Relaxed crystal structures

BiO(HCO2) (Cmme), relaxed in r2SCAN:
{"group": "Cmme", "cell": {"a": 5.713, "b": 5.703, "c": 9.543}, "sites": [["Bi", "4g", 0, 0.25, 0.1246], ["O", "4a", 0.25, 0, 0], ["O", "8m", 0, 0.4454, 0.6938], ["C", "4g", 0, 0.25, 0.6334], ["H", "4g", 0, 0.25, 0.5179]]}

Cd(HCO2)2 (Pnnm), relaxed in r2SCAN:
{"group": "Pnnm", "cell": {"a": 9.373, "b": 6.243, "c": 3.538}, "sites": [["Cd", "2b", 0, 0, 0.5], ["O", "4g", 0.0715, 0.217, 0], ["C", "4g", 0.1747, 0.3511, 0], ["O", "4g", 0.3026, 0.2976, 0], ["H", "4g", 0.1455, 0.5214, 0]]}

Pb(HCO2)2 (P21212), relaxed in r2SCAN:
{"group": "P2_12_12", "cell": {"a": 8.137, "b": 6.539, "c": 4.439}, "sites": [["Pb", "2a", 0, 0, 0.9455], ["O", "4c", 0.0298, 0.2196, 0.4254], ["C", "4c", 0.1492, 0.3307, 0.348], ["O", "4c", 0.2153, 0.3228, 0.0923], ["H", "4c", 0.1967, 0.4392, 0.5166]]}

TlHCO2 (C2/c), relaxed in r2SCAN:
{"group": "C2/c", "cell": {"a": 7.525, "b": 7.273, "c": 7.199, "beta": 120.31}, "sites": [["Tl", "4e", 0, 0.8273, 0.25], ["C", "4e", 0, 0.2546, 0.25], ["H", "4e", 0, 0.4073, 0.25], ["O", "8f", 0.1196, 0.1754, 0.2016]]}

Pb(HCO2)(OH) (P-1), relaxed in r2SCAN:
{"group": "P-1", "cell": {"a": 9.365, "b": 3.87, "c": 4.911, "alpha": 98.51, "beta": 90.01, "gamma": 90.07}, "sites": [["Pb", "2i", 0.1865, 0.2959, 1.0392], ["O", "2i", 0.0424, 0.7778, 0.204], ["H", "2i", 0.0532, 0.7791, 0.4001], ["O", "2i", 0.2346, 0.5625, 0.6054], ["O", "2i", 0.3756, 0.753, 0.2936], ["C", "2i", 0.3471, 0.7143, 0.535], ["H", "2i", 0.4231, 0.8181, 0.6987]]}

Sr(HCO2)(OH) (P-1), relaxed in r2SCAN:
{"group": "P-1", "cell": {"a": 7.318, "b": 4.565, "c": 6.477, "alpha": 112.55, "beta": 76.11, "gamma": 106.43}, "sites": [["Sr", "2i", 0.2195, 0.2992, 0.9193], ["O", "2i", 0.1371, 0.8455, 0.0654], ["H", "2i", 0.1785, 0.9195, 0.2118], ["O", "2i", 0.2338, 0.8971, 0.5123], ["O", "2i", 0.4178, 0.5709, 0.249], ["C", "2i", 0.3458, 0.7075, 0.4499], ["H", "2i", 0.3904, 0.6562, 0.5827]]}

Zn(HCO2)(OH) (Cc), relaxed in r2SCAN:
{"group": "Cc", "cell": {"a": 5.098, "b": 5.161, "c": 10.74, "beta": 94.74}, "sites": [["Zn", "4a", 0.152, 0.2118, 0], ["O", "4a", 0.4933, 0.0506, 1.0106], ["H", "4a", 0.612, 0.1394, 0.0708], ["O", "4a", -0.0186, 0.0548, 0.1487], ["O", "4a", -0.0305, -0.06, 0.3463], ["C", "4a", 0.0944, -0.0059, 0.2536], ["H", "4a", 0.3104, -0.0143, 0.2635]]}

Cd(HCO2)(OH) (Pmn21), relaxed in r2SCAN:
{"group": "Pmn2_1", "cell": {"a": 3.542, "b": 6.727, "c": 6.132}, "sites": [["Cd", "2a", 0, 0.1251, 0], ["H", "2a", 0, 0.168, 0.4444], ["H", "2a", 0, 0.5639, 0.9022], ["C", "2a", 0, 0.5134, 0.732], ["O", "2a", 0, 0.0443, 0.3615], ["O", "2a", 0, 0.3301, 0.6952], ["O", "2a", 0, 0.6451, 0.5849]]}

Cd2(HCO2)3(OH) (P1), relaxed in r2SCAN:
{"group": "P1", "cell": {"a": 7.519, "b": 3.726, "c": 6.884, "alpha": 99.21, "beta": 100.65, "gamma": 86.36}, "sites": [["Cd", "1a", 0, 0, 0], ["Cd", "1a", 0.6124, 0.4461, 0.6305], ["O", "1a", 0.1347, 0.5322, 0.1818], ["C", "1a", 0.2464, 0.5696, 0.3448], ["O", "1a", 0.3689, 0.3385, 0.3897], ["H", "1a", 0.2332, 0.8191, 0.4506], ["O", "1a", 0.5238, -0.0015, 0.8022], ["C", "1a", 0.3803, 0.0646, 0.8778], ["O", "1a", 0.2475, 0.8657, 0.838], ["H", "1a", 0.3766, 0.3156, -0.0148], ["O", "1a", 0.699, -0.1163, 0.4628], ["C", "1a", 0.7427, 0.8678, 0.2924], ["O", "1a", 0.8364, 0.0985, 0.2497], ["H", "1a", 0.6937, 0.6376, 0.1782], ["O", "1a", 0.891, 0.4613, 0.8158], ["H", "1a", 0.964, 0.422, 0.7121]]}

Zn(HCO2)2 (P21/c), relaxed in r2SCAN:
{"group": "P2_1/n", "cell": {"a": 8.662, "b": 6.303, "c": 3.357, "beta": 100.47}, "sites": [["Zn", "2a", 0, 0, 0], ["O", "4e", 0.081, 0.1815, 0.528], ["C", "4e", 0.1879, 0.3228, 0.5701], ["O", "4e", 0.3063, 0.3102, 0.4087], ["H", "4e", 0.1713, 0.4613, 0.7543]]}

Pb(HCO2)2 (P21/c), relaxed in r2SCAN:
{"group": "P2_1/a", "cell": {"a": 8.188, "b": 6.418, "c": 4.437, "beta": 96.79}, "sites": [["Pb", "2a", 0, 0, 0], ["O", "4e", 0.0311, 0.2227, 0.4929], ["C", "4e", 0.1513, 0.3334, 0.6002], ["O", "4e", 0.2136, 0.3259, 0.8729], ["H", "4e", 0.2037, 0.441, 0.4439]]}

Zn2(HCO2)3(OH) (P1), relaxed in r2SCAN:
{"group": "P1", "cell": {"a": 7.19, "b": 3.29, "c": 6.823, "alpha": 93.01, "beta": 102.02, "gamma": 83.39}, "sites": [["Zn", "1a", 0, 0, 0], ["Zn", "1a", 0.6246, 0.5336, 0.6408], ["O", "1a", 0.1562, 0.4649, 0.167], ["C", "1a", 0.2564, 0.4257, 0.3424], ["O", "1a", 0.4115, 0.5749, 0.3965], ["H", "1a", 0.2023, 0.2546, 0.4488], ["O", "1a", 0.5156, 0.0655, 0.7775], ["C", "1a", 0.3773, 0.1142, 0.8715], ["O", "1a", 0.2293, 0.939, 0.8253], ["H", "1a", 0.3951, 0.3227, 0.0028], ["O", "1a", 0.7401, -0.0279, 0.4909], ["C", "1a", 0.7457, 0.9301, 0.3057], ["O", "1a", 0.8576, 0.0992, 0.2283], ["H", "1a", 0.6438, 0.7406, 0.2123], ["O", "1a", 0.8851, 0.5111, 0.8311], ["H", "1a", 0.9635, 0.4808, 0.7307]]}

Mg(HCO2)2 (P21/c), relaxed in r2SCAN:
{"group": "P2_1/n", "cell": {"a": 8.737, "b": 6.43, "c": 3.276, "beta": 99.5}, "sites": [["Mg", "2a", 0, 0, 0], ["O", "4e", 0.0853, 0.1724, 0.5371], ["C", "4e", 0.1858, 0.3182, 0.5787], ["O", "4e", 0.307, 0.313, 0.4276], ["H", "4e", 0.1601, 0.4557, 0.7541]]}
